Relaxed crystal structures

BaMg2Bi2 (R-3m), relaxed in HSE06+D3:
{"group": "R-3m", "cell": {"a": 4.704, "c": 25.35}, "sites": [["Bi", "6c", 0, 0, 0.4207], ["Ba", "3a", 0, 0, 0], ["Mg", "6c", 0, 0, 0.2114]]}

BaMg2Bi2 (R-3m), relaxed in HSE06+D3:
{"group": "R-3m", "cell": {"a": 4.67, "c": 26.084}, "sites": [["Bi", "6c", 0, 0, 0.2442], ["Ba", "3a", 0, 0, 0], ["Mg", "6c", 0, 0, 0.1329]]}

Bi2S3 (R-3m), relaxed in HSE06+D3:
{"group": "R-3m", "cell": {"a": 3.956, "c": 29.863}, "sites": [["Bi", "6c", 0, 0, 0.2715], ["S", "3a", 0, 0, 0], ["S", "6c", 0, 0, 0.4431]]}

Bi2TeS2 (R-3m), relaxed in HSE06+D3:
{"group": "R-3m", "cell": {"a": 4.074, "c": 31.189}, "sites": [["Bi", "6c", 0, 0, 0.2648], ["Te", "3a", 0, 0, 0], ["S", "6c", 0, 0, 0.4453]]}

Bi2SeS2 (R-3m), relaxed in HSE06+D3:
{"group": "R-3m", "cell": {"a": 3.998, "c": 30.376}, "sites": [["Bi", "6c", 0, 0, 0.2689], ["Se", "3a", 0, 0, 0], ["S", "6c", 0, 0, 0.444]]}
